Relaxed structures: Fm-3m YSb(100) on F-43m BAs(100)

5 cells of YSb(100) on 8 of BAs(100), with [031] along [001]; the film is strained by −2.4% and −2.4% in the plane and +0.6% along its normal. The learned potential PET-MAD placed the film on the substrate, for up to three pairs of terminations. DFT then relaxed up to 6 Å on each side of the interface, with the rest of the substrate held and the rest of the film rigid, and the same atoms of each slab alone.

The interface (80 As, 80 B, 20 Sb and 20 Y atoms), relaxed in r2SCAN+rVV10:
200
Lattice="6.7606 6.7606 0 -6.7606 6.7606 0 0 0 50.4" pbc="T T F"
As -3.383 4.646 7.223
As 3.378 4.646 7.223
As -3.382 8.893 7.222
As 3.379 8.893 7.222
B -4.37 5.006 8.966
B -2.394 5.01 8.967
B 2.39 5.006 8.966
B 4.367 5.01 8.967
B -4.374 8.517 8.96
B -2.389 8.52 8.963
B 2.387 8.517 8.96
B 4.371 8.52 8.963
As -4.964 6.762 9.844
As -1.793 6.765 9.841
As 1.796 6.762 9.844
As 4.967 6.765 9.841
As -1.741 3.385 9.977
As 1.741 3.38 9.979
As -1.741 10.146 9.977
As 1.741 10.141 9.979
B 0 0.001 10.986
B 0 6.762 10.986
B 0 3.382 11.098
B 0 10.142 11.098
B -3.379 6.762 11.218
B 3.382 6.762 11.218
B -3.379 3.38 11.28
B 3.381 3.38 11.28
As 0.001 1.676 12.283
As 0.001 5.089 12.283
As 0.001 8.436 12.283
As 0.001 11.85 12.283
As -3.38 5.082 12.389
As 3.381 5.082 12.389
As -3.38 8.44 12.388
As 3.381 8.44 12.388
B -1.69 1.69 13.526
B 1.69 1.69 13.526
B -5.07 5.07 13.526
B -1.69 5.07 13.526
B 1.69 5.07 13.526
B 5.07 5.07 13.526
B -1.69 8.451 13.526
B 1.69 8.451 13.526
As -1.69 3.38 14.722
As 1.69 3.38 14.722
As -5.07 6.761 14.722
As -1.69 6.761 14.722
As 1.69 6.761 14.722
As 5.07 6.761 14.722
As -1.69 10.141 14.722
As 1.69 10.141 14.722
B 0 0 15.917
B -3.38 3.38 15.917
B 0 3.38 15.917
B 3.38 3.38 15.917
B -3.38 6.761 15.917
B 0 6.761 15.917
B 3.38 6.761 15.917
B 0 10.141 15.917
As 0 1.69 17.112
As -3.38 5.07 17.112
As 0 5.07 17.112
As 3.38 5.07 17.112
As -3.38 8.451 17.112
As 0 8.451 17.112
As 3.38 8.451 17.112
As 0 11.831 17.112
B -1.69 1.69 18.307
B 1.69 1.69 18.307
B -5.07 5.07 18.307
B -1.69 5.07 18.307
B 1.69 5.07 18.307
B 5.07 5.07 18.307
B -1.69 8.451 18.307
B 1.69 8.451 18.307
As -1.69 3.38 19.502
As 1.69 3.38 19.502
As -5.07 6.761 19.502
As -1.69 6.761 19.502
As 1.69 6.761 19.502
As 5.07 6.761 19.502
As -1.69 10.141 19.502
As 1.69 10.141 19.502
B 0 0 20.697
B -3.38 3.38 20.697
B 0 3.38 20.697
B 3.38 3.38 20.697
B -3.38 6.761 20.697
B 0 6.761 20.697
B 3.38 6.761 20.697
B 0 10.141 20.697
As 0 1.69 21.892
As -3.38 5.07 21.892
As 0 5.07 21.892
As 3.38 5.07 21.892
As -3.38 8.451 21.892
As 0 8.451 21.892
As 3.38 8.451 21.892
As 0 11.831 21.892
B -1.69 1.69 23.087
B 1.69 1.69 23.087
B -5.07 5.07 23.087
B -1.69 5.07 23.087
B 1.69 5.07 23.087
B 5.07 5.07 23.087
B -1.69 8.451 23.087
B 1.69 8.451 23.087
As -1.69 3.38 24.282
As 1.69 3.38 24.282
As -5.07 6.761 24.282
As -1.69 6.761 24.282
As 1.69 6.761 24.282
As 5.07 6.761 24.282
As -1.69 10.141 24.282
As 1.69 10.141 24.282
B 0 0 25.478
B -3.38 3.38 25.478
B 0 3.38 25.478
B 3.38 3.38 25.478
B -3.38 6.761 25.478
B 0 6.761 25.478
B 3.38 6.761 25.478
B 0 10.141 25.478
As -3.378 8.453 26.615
As 3.374 8.453 26.61
As -0.004 1.686 26.669
As -3.382 5.074 26.729
As 0.003 5.067 26.677
As 3.381 5.07 26.726
As -0.008 8.453 26.651
As 0.011 11.834 26.69
B -5.011 8.444 27.8
B 5.001 8.432 27.805
B -1.725 8.456 27.822
B 1.711 8.462 27.79
B -1.642 5.052 27.912
B 1.642 5.054 27.925
B -1.64 11.851 27.916
B 1.657 11.858 27.953
As 1.672 6.805 29.048
As -1.685 3.323 29.063
As 1.691 3.312 29.093
As -1.7 6.771 29.085
As 5.069 6.804 29.09
As -5.09 6.858 29.107
As -1.695 10.133 29.082
As 1.701 10.103 29.084
B -0.01 2.444 29.859
B -0.011 7.603 29.867
B 0.002 9.307 29.873
B -0.014 0.822 30.047
B 3.351 6.766 30.244
B -3.408 6.775 30.293
B -3.376 10.133 30.308
B 3.408 10.075 30.258
As -3.354 5.024 31.409
As 2.929 5.086 31.405
As 3.444 8.403 31.415
As -2.975 8.476 31.448
Y -0.315 0.637 32.612
Sb 1.247 11.368 33.113
Sb 0.004 7.189 33.606
Y -1.452 9.769 33.605
Sb 4.132 5.815 33.743
Sb -4.367 8.466 33.698
Sb -1.334 3.193 33.803
Y 1.314 4.562 33.835
Y -2.662 5.843 33.974
Y 2.639 8.637 33.975
Sb -0.005 0.417 36.819
Y -0.008 7.197 36.82
Sb -1.355 9.89 36.774
Y 1.325 11.286 36.848
Y -1.347 3.104 36.855
Sb 1.361 4.486 36.916
Y 4.059 5.83 36.877
Y -4.075 8.534 36.88
Sb -2.729 5.827 36.976
Sb 2.683 8.554 36.982
Sb -1.357 3.122 39.947
Sb 4.051 5.826 39.947
Sb -0.005 7.178 39.947
Sb -4.061 8.53 39.947
Sb 1.347 11.234 39.947
Y -0.003 0.416 40.034
Y 1.349 4.472 40.034
Y -2.707 5.824 40.034
Y 2.701 8.528 40.034
Y -1.355 9.881 40.034
Y -1.358 3.122 42.947
Y 4.051 5.827 42.947
Y -0.006 7.179 42.947
Y -4.062 8.531 42.947
Y 1.346 11.235 42.947
Sb -0.005 0.418 43.234
Sb 1.347 4.475 43.234
Sb -2.709 5.827 43.234
Sb 2.699 8.531 43.234
Sb -1.357 9.883 43.234

The strained slab of Fm-3m YSb(100) alone (20 Sb and 20 Y atoms), relaxed in r2SCAN+rVV10:
40
Lattice="6.7606 6.7606 0 -6.7606 6.7606 0 0 0 23.04" pbc="T T F"
Sb -1.353 3.145 6.729
Sb 4.055 5.849 6.729
Sb -0.001 7.201 6.729
Sb -4.058 8.553 6.729
Sb 1.351 11.258 6.729
Y -0.001 0.441 6.982
Y 1.351 4.497 6.982
Y -2.705 5.849 6.982
Y 2.703 8.553 6.982
Y -1.353 9.905 6.982
Y -1.353 3.144 9.912
Y 4.055 5.849 9.912
Y -0.001 7.201 9.912
Y -4.058 8.553 9.912
Y 1.351 11.257 9.912
Sb -0.001 0.44 10.007
Sb 1.351 4.497 10.007
Sb -2.705 5.849 10.007
Sb 2.703 8.553 10.007
Sb -1.353 9.905 10.007
Sb -1.353 3.143 13.025
Sb 4.055 5.847 13.025
Sb -0.001 7.199 13.025
Sb -4.057 8.551 13.025
Sb 1.351 11.256 13.025
Y 0.001 0.437 13.111
Y 1.353 4.493 13.111
Y -2.703 5.845 13.111
Y 2.705 8.55 13.111
Y -1.351 9.902 13.111
Y -1.354 3.143 16.025
Y 4.055 5.848 16.025
Y -0.002 7.2 16.025
Y -4.058 8.552 16.025
Y 1.35 11.256 16.025
Sb -0.001 0.439 16.312
Sb 1.351 4.496 16.312
Sb -2.705 5.848 16.312
Sb 2.703 8.552 16.312
Sb -1.353 9.904 16.312

The interface (80 As, 80 B, 20 Sb and 20 Y atoms), relaxed in r2SCAN+rVV10:
200
Lattice="6.7606 6.7606 0 -6.7606 6.7606 0 0 0 50.4" pbc="T T F"
B 3.373 3.38 7.69
B 3.373 10.141 7.69
B -3.377 6.761 7.918
B 3.384 6.761 7.918
As 0.004 2.063 8.589
As 0.002 4.701 8.59
As 0.004 8.824 8.589
As 0.002 11.462 8.59
As -3.378 5.024 8.771
As 3.382 5.024 8.771
As -3.376 8.499 8.771
As 3.384 8.499 8.771
B -1.571 1.747 9.926
B 1.58 1.749 9.923
B -1.573 5.011 9.928
B 1.578 5.013 9.925
B -1.571 8.507 9.926
B 1.58 8.509 9.923
B -1.573 11.772 9.928
B 1.578 11.774 9.925
As -5.111 6.762 11.056
As -1.649 6.76 11.058
As 1.65 6.762 11.056
As 5.112 6.76 11.058
As -1.71 3.379 11.166
As 1.713 3.381 11.165
As -1.71 10.14 11.166
As 1.713 10.142 11.165
B -3.38 6.76 12.249
B 3.38 6.76 12.249
B 0 0 12.295
B -3.38 3.38 12.343
B 0.001 3.38 12.32
B 3.381 3.38 12.343
B 0 6.761 12.295
B 0.001 10.141 12.32
As 0 1.69 13.492
As -3.38 5.07 13.492
As 0 5.07 13.492
As 3.38 5.07 13.492
As -3.38 8.451 13.492
As 0 8.451 13.492
As 3.38 8.451 13.492
As 0 11.831 13.492
B -1.69 1.69 14.687
B 1.69 1.69 14.687
B -5.07 5.07 14.687
B -1.69 5.07 14.687
B 1.69 5.07 14.687
B 5.07 5.07 14.687
B -1.69 8.451 14.687
B 1.69 8.451 14.687
As -1.69 3.38 15.882
As 1.69 3.38 15.882
As -5.07 6.761 15.882
As -1.69 6.761 15.882
As 1.69 6.761 15.882
As 5.07 6.761 15.882
As -1.69 10.141 15.882
As 1.69 10.141 15.882
B 0 0 17.077
B -3.38 3.38 17.077
B 0 3.38 17.077
B 3.38 3.38 17.077
B -3.38 6.761 17.077
B 0 6.761 17.077
B 3.38 6.761 17.077
B 0 10.141 17.077
As 0 1.69 18.272
As -3.38 5.07 18.272
As 0 5.07 18.272
As 3.38 5.07 18.272
As -3.38 8.451 18.272
As 0 8.451 18.272
As 3.38 8.451 18.272
As 0 11.831 18.272
B -1.69 1.69 19.468
B 1.69 1.69 19.468
B -5.07 5.07 19.468
B -1.69 5.07 19.468
B 1.69 5.07 19.468
B 5.07 5.07 19.468
B -1.69 8.451 19.468
B 1.69 8.451 19.468
As -1.69 3.38 20.663
As 1.69 3.38 20.663
As -5.07 6.761 20.663
As -1.69 6.761 20.663
As 1.69 6.761 20.663
As 5.07 6.761 20.663
As -1.69 10.141 20.663
As 1.69 10.141 20.663
B 0 0 21.858
B -3.38 3.38 21.858
B 0 3.38 21.858
B 3.38 3.38 21.858
B -3.38 6.761 21.858
B 0 6.761 21.858
B 3.38 6.761 21.858
B 0 10.141 21.858
As 0 1.69 23.053
As -3.38 5.07 23.053
As 0 5.07 23.053
As 3.38 5.07 23.053
As -3.38 8.451 23.053
As 0 8.451 23.053
As 3.38 8.451 23.053
As 0 11.831 23.053
B -1.69 1.69 24.248
B 1.69 1.69 24.248
B -5.07 5.07 24.248
B -1.69 5.07 24.248
B 1.69 5.07 24.248
B 5.07 5.07 24.248
B -1.69 8.451 24.248
B 1.69 8.451 24.248
As -1.69 3.38 25.443
As 1.69 3.38 25.443
As -5.07 6.761 25.443
As -1.69 6.761 25.443
As 1.69 6.761 25.443
As 5.07 6.761 25.443
As -1.69 10.141 25.443
As 1.69 10.141 25.443
B 0 3.324 26.621
B -3.382 3.384 26.625
B 3.383 3.386 26.647
B -3.387 6.772 26.63
B 0.006 6.789 26.623
B 3.39 6.775 26.64
B 6.75 6.769 26.662
B -0.003 10.168 26.655
As -0.005 5.04 27.689
As -3.395 5.077 27.787
As 3.401 5.093 27.826
As -3.393 8.455 27.845
As 3.397 8.466 27.841
As -0.012 1.66 27.928
As 0.007 8.497 27.864
As -0.003 11.86 27.865
B -1.635 5.049 28.866
B 1.613 5.073 28.893
B -5.059 5.112 29.029
B -1.725 8.476 29.049
B 5.079 5.117 29.115
B -5.032 8.428 29.132
B 1.746 8.514 29.064
B 5.001 8.46 29.161
As -1.552 6.678 30.062
As 1.561 6.715 30.099
As 1.547 3.425 30.224
As -1.632 3.514 30.214
As -4.944 6.714 30.342
As -1.686 10.126 30.336
As 1.76 10.253 30.278
As 4.985 6.766 30.422
B 3.281 4.281 30.732
B 3.127 5.909 31.248
B -3.252 4.295 31.34
B -3.093 6.082 31.286
Y 0.346 8.94 32.471
Y -0.95 4.662 32.979
Sb -2.305 7.45 33.192
Sb 0.503 2.018 33.282
Y 3.146 3.498 33.261
Y -4.95 6.051 33.303
Sb 1.797 6.235 33.261
Y 4.638 7.344 33.318
Sb 3.127 9.996 33.377
Sb -0.84 11.459 33.449
Sb -0.815 4.768 36.298
Sb 0.521 8.794 36.334
Y 0.516 2.066 36.376
Sb 3.221 3.402 36.394
Sb -4.889 6.117 36.443
Y 1.884 6.126 36.421
Y -2.176 7.445 36.364
Sb 4.581 7.465 36.444
Y 3.228 10.18 36.426
Y -0.822 11.493 36.448
Sb 0.52 2.053 39.474
Sb 1.872 6.109 39.474
Sb -2.184 7.462 39.474
Sb 3.224 10.166 39.474
Sb -0.832 11.518 39.474
Y 3.226 3.404 39.561
Y -0.83 4.756 39.561
Y -4.887 6.108 39.561
Y 4.578 7.46 39.561
Y 0.522 8.812 39.561
Y 0.519 2.054 42.474
Y 1.871 6.11 42.474
Y -2.185 7.462 42.474
Y 3.223 10.166 42.474
Y -0.833 11.518 42.474
Sb 3.224 3.406 42.761
Sb -0.833 4.758 42.761
Sb -4.889 6.11 42.761
Sb 4.576 7.462 42.761
Sb 0.519 8.815 42.761
